Relaxed structures: Pm-3m ErMg(100) on Fm-3m Cu(100)

4 cells of ErMg(100) on 9 of Cu(100), with [001] along [011]; the film is strained by +1.0% and +1.0% in the plane and −1.1% along its normal. The learned potential PET-MAD placed the film on the substrate, for up to three pairs of terminations. DFT then relaxed up to 6 Å on each side of the interface, with the rest of the substrate held and the rest of the film rigid, and the same atoms of each slab alone.

The interface (63 Cu, 16 Er and 16 Mg atoms), relaxed in r2SCAN+rVV10:
95
Lattice="7.5718 0 0 0 7.5718 0 0 0 40.32" pbc="T T F"
Cu 0 2.523 7.111
Cu 2.524 2.523 7.111
Cu 5.048 2.523 7.111
Cu 0 5.047 7.111
Cu 2.524 5.047 7.111
Cu 5.048 5.047 7.111
Cu 0 7.57 7.111
Cu 2.524 7.57 7.111
Cu 5.048 7.57 7.111
Cu 1.261 1.261 8.829
Cu 3.785 1.261 8.829
Cu 6.309 1.261 8.829
Cu 1.261 3.784 8.829
Cu 3.785 3.784 8.829
Cu 6.309 3.784 8.829
Cu 1.261 6.308 8.829
Cu 3.785 6.308 8.829
Cu 6.309 6.308 8.829
Cu 0.001 0.001 10.606
Cu 2.525 0.001 10.606
Cu 5.048 0.001 10.606
Cu 0.001 2.525 10.606
Cu 2.525 2.525 10.606
Cu 5.048 2.525 10.606
Cu 0.001 5.049 10.606
Cu 2.525 5.049 10.606
Cu 5.048 5.049 10.606
Cu 1.262 1.262 12.36
Cu 3.786 1.262 12.36
Cu 6.31 1.262 12.36
Cu 1.262 3.786 12.36
Cu 3.786 3.786 12.36
Cu 6.31 3.786 12.36
Cu 1.262 6.31 12.36
Cu 3.786 6.31 12.36
Cu 6.31 6.31 12.36
Cu 2.512 2.569 14.144
Cu 5.091 2.57 14.15
Cu 2.509 7.561 14.137
Cu 5.09 7.564 14.142
Cu 0.004 2.574 14.163
Cu 0.003 5.049 14.176
Cu 2.509 5.049 14.162
Cu 5.095 5.05 14.163
Cu 0.003 7.561 14.16
Cu 3.812 1.294 15.763
Cu 1.252 1.304 15.871
Cu 6.353 1.309 15.909
Cu 3.825 3.829 15.917
Cu 3.818 6.302 15.861
Cu 1.248 3.832 16.038
Cu 1.241 6.29 15.971
Cu 6.355 6.296 16.015
Cu 6.368 3.843 16.09
Cu 2.584 0.061 17.47
Cu 5.013 0.076 17.541
Cu 2.603 2.487 17.571
Cu 5.022 2.497 17.636
Cu 0.051 0.081 17.731
Cu 2.604 5.116 17.745
Cu 5.019 5.13 17.846
Cu 0.066 2.497 17.873
Cu 0.082 5.152 18.232
Er 1.985 3.469 19.938
Er 1.979 7.093 19.918
Er 5.935 7.101 19.932
Er 5.938 3.471 19.952
Mg 0.197 1.515 21.838
Mg 3.973 1.515 21.826
Mg 3.975 5.313 21.838
Mg 0.193 5.31 21.883
Er 2.099 3.417 23.663
Er 5.87 3.416 23.661
Er 2.098 7.213 23.668
Er 5.872 7.215 23.665
Mg 0.2 1.531 25.479
Mg 3.986 1.531 25.479
Mg 0.2 5.317 25.479
Mg 3.986 5.317 25.479
Er 2.093 3.424 27.333
Er 5.879 3.424 27.333
Er 2.093 7.21 27.333
Er 5.879 7.21 27.333
Mg 0.201 1.53 29.208
Mg 3.987 1.53 29.208
Mg 0.201 5.316 29.208
Mg 3.987 5.316 29.208
Er 2.091 3.424 31.122
Er 5.877 3.424 31.122
Er 2.091 7.21 31.122
Er 5.877 7.21 31.122
Mg 0.2 1.531 33.081
Mg 3.986 1.531 33.081
Mg 0.2 5.316 33.081
Mg 3.986 5.316 33.081

The strained slab of Pm-3m ErMg(100) alone (16 Er and 16 Mg atoms), relaxed in r2SCAN+rVV10:
32
Lattice="7.5718 0 0 0 7.5718 0 0 0 26.88" pbc="T T F"
Er 2.382 3.693 6.962
Er 6.168 3.693 6.962
Er 2.382 7.479 6.962
Er 6.168 7.479 6.962
Mg 0.489 1.8 8.732
Mg 4.275 1.8 8.732
Mg 0.489 5.586 8.732
Mg 4.275 5.586 8.732
Er 2.382 3.693 10.597
Er 6.168 3.693 10.597
Er 2.382 7.479 10.597
Er 6.168 7.479 10.597
Mg 0.489 1.799 12.467
Mg 4.275 1.799 12.467
Mg 0.489 5.585 12.467
Mg 4.275 5.585 12.467
Er 2.382 3.692 14.321
Er 6.168 3.692 14.321
Er 2.382 7.478 14.321
Er 6.168 7.478 14.321
Mg 0.49 1.799 16.196
Mg 4.276 1.799 16.196
Mg 0.49 5.585 16.196
Mg 4.276 5.585 16.196
Er 2.38 3.692 18.11
Er 6.166 3.692 18.11
Er 2.38 7.478 18.11
Er 6.166 7.478 18.11
Mg 0.488 1.799 20.069
Mg 4.274 1.799 20.069
Mg 0.488 5.585 20.069
Mg 4.274 5.585 20.069

The interface (63 Cu, 16 Er and 16 Mg atoms), relaxed in r2SCAN+rVV10:
95
Lattice="7.5718 0 0 0 7.5718 0 0 0 38.4" pbc="T T F"
Cu 0 2.523 6.526
Cu 2.524 2.523 6.526
Cu 5.048 2.523 6.526
Cu 0 5.047 6.526
Cu 2.524 5.047 6.526
Cu 5.048 5.047 6.526
Cu 0 7.57 6.526
Cu 2.524 7.57 6.526
Cu 5.048 7.57 6.526
Cu 1.261 1.261 8.244
Cu 3.785 1.261 8.244
Cu 6.309 1.261 8.244
Cu 1.261 3.784 8.244
Cu 3.785 3.784 8.244
Cu 6.309 3.784 8.244
Cu 1.261 6.308 8.244
Cu 3.785 6.308 8.244
Cu 6.309 6.308 8.244
Cu 0.001 0.001 10.021
Cu 2.525 0.001 10.021
Cu 5.048 0.001 10.021
Cu 0.001 2.525 10.021
Cu 2.525 2.525 10.021
Cu 5.048 2.525 10.021
Cu 0.001 5.049 10.021
Cu 2.525 5.049 10.021
Cu 5.048 5.049 10.021
Cu 1.262 1.262 11.775
Cu 3.786 1.262 11.775
Cu 6.31 1.262 11.775
Cu 1.262 3.786 11.775
Cu 3.786 3.786 11.775
Cu 6.31 3.786 11.775
Cu 1.262 6.31 11.775
Cu 3.786 6.31 11.775
Cu 6.31 6.31 11.775
Cu 2.541 0.017 13.546
Cu 7.556 0.017 13.546
Cu 2.541 5.032 13.546
Cu 7.556 5.032 13.546
Cu 5.048 0.009 13.564
Cu 2.533 2.524 13.564
Cu 5.048 2.524 13.564
Cu 7.564 2.524 13.564
Cu 5.048 5.04 13.564
Cu 1.263 6.311 15.23
Cu 1.263 1.262 15.315
Cu 1.263 3.787 15.314
Cu 3.786 6.311 15.314
Cu 6.311 6.312 15.313
Cu 3.798 1.274 15.38
Cu 6.299 1.275 15.379
Cu 3.798 3.774 15.379
Cu 6.299 3.775 15.378
Cu 0.055 2.527 17.124
Cu 2.47 2.525 17.127
Cu 0.059 5.109 17.056
Cu 2.465 5.106 17.058
Cu 5.049 5.104 17.121
Cu 0.061 7.515 17.059
Cu 2.467 7.513 17.061
Cu 5.05 7.518 17.124
Cu 5.049 2.526 17.252
Mg 3.555 1.029 19.001
Mg 6.548 1.03 19
Mg 3.555 4.027 19
Mg 6.548 4.027 19
Er 1.266 6.314 19.792
Er 1.266 2.529 20.58
Er 5.052 6.314 20.59
Er 5.053 2.53 21.167
Mg 2.977 0.457 22.372
Mg 7.128 0.457 22.372
Mg 2.977 4.602 22.372
Mg 7.128 4.602 22.372
Er 1.267 2.529 24.316
Er 5.053 2.529 24.316
Er 1.267 6.315 24.316
Er 5.053 6.315 24.316
Mg 3.16 0.636 26.17
Mg 6.946 0.636 26.17
Mg 3.16 4.422 26.17
Mg 6.946 4.422 26.17
Er 1.261 2.531 28.082
Er 5.047 2.531 28.082
Er 1.261 6.317 28.082
Er 5.047 6.317 28.082
Mg 3.159 0.64 29.984
Mg 6.945 0.64 29.984
Mg 3.159 4.426 29.984
Mg 6.945 4.426 29.984
Er 1.263 2.532 31.824
Er 5.049 2.532 31.824
Er 1.263 6.318 31.824
Er 5.049 6.318 31.824

The strained slab of Pm-3m ErMg(100) alone (16 Er and 16 Mg atoms), relaxed in r2SCAN+rVV10:
32
Lattice="7.5718 0 0 0 7.5718 0 0 0 26.88" pbc="T T F"
Mg 3.165 0.634 6.871
Mg 6.943 0.628 6.856
Mg 3.172 4.432 6.856
Mg 6.938 4.437 6.872
Er 1.268 2.534 8.83
Er 5.056 2.532 8.835
Er 1.27 6.318 8.836
Er 5.054 6.32 8.841
Mg 3.159 0.643 10.728
Mg 6.95 0.642 10.726
Mg 3.16 4.423 10.726
Mg 6.949 4.424 10.727
Er 1.269 2.533 12.569
Er 5.055 2.533 12.569
Er 1.269 6.319 12.569
Er 5.055 6.319 12.569
Mg 3.162 0.64 14.422
Mg 6.948 0.64 14.422
Mg 3.162 4.426 14.422
Mg 6.948 4.426 14.422
Er 1.263 2.535 16.334
Er 5.049 2.535 16.334
Er 1.263 6.321 16.334
Er 5.049 6.321 16.334
Mg 3.161 0.644 18.236
Mg 6.947 0.644 18.236
Mg 3.161 4.43 18.236
Mg 6.947 4.43 18.236
Er 1.266 2.535 20.077
Er 5.051 2.535 20.077
Er 1.266 6.321 20.077
Er 5.051 6.321 20.077
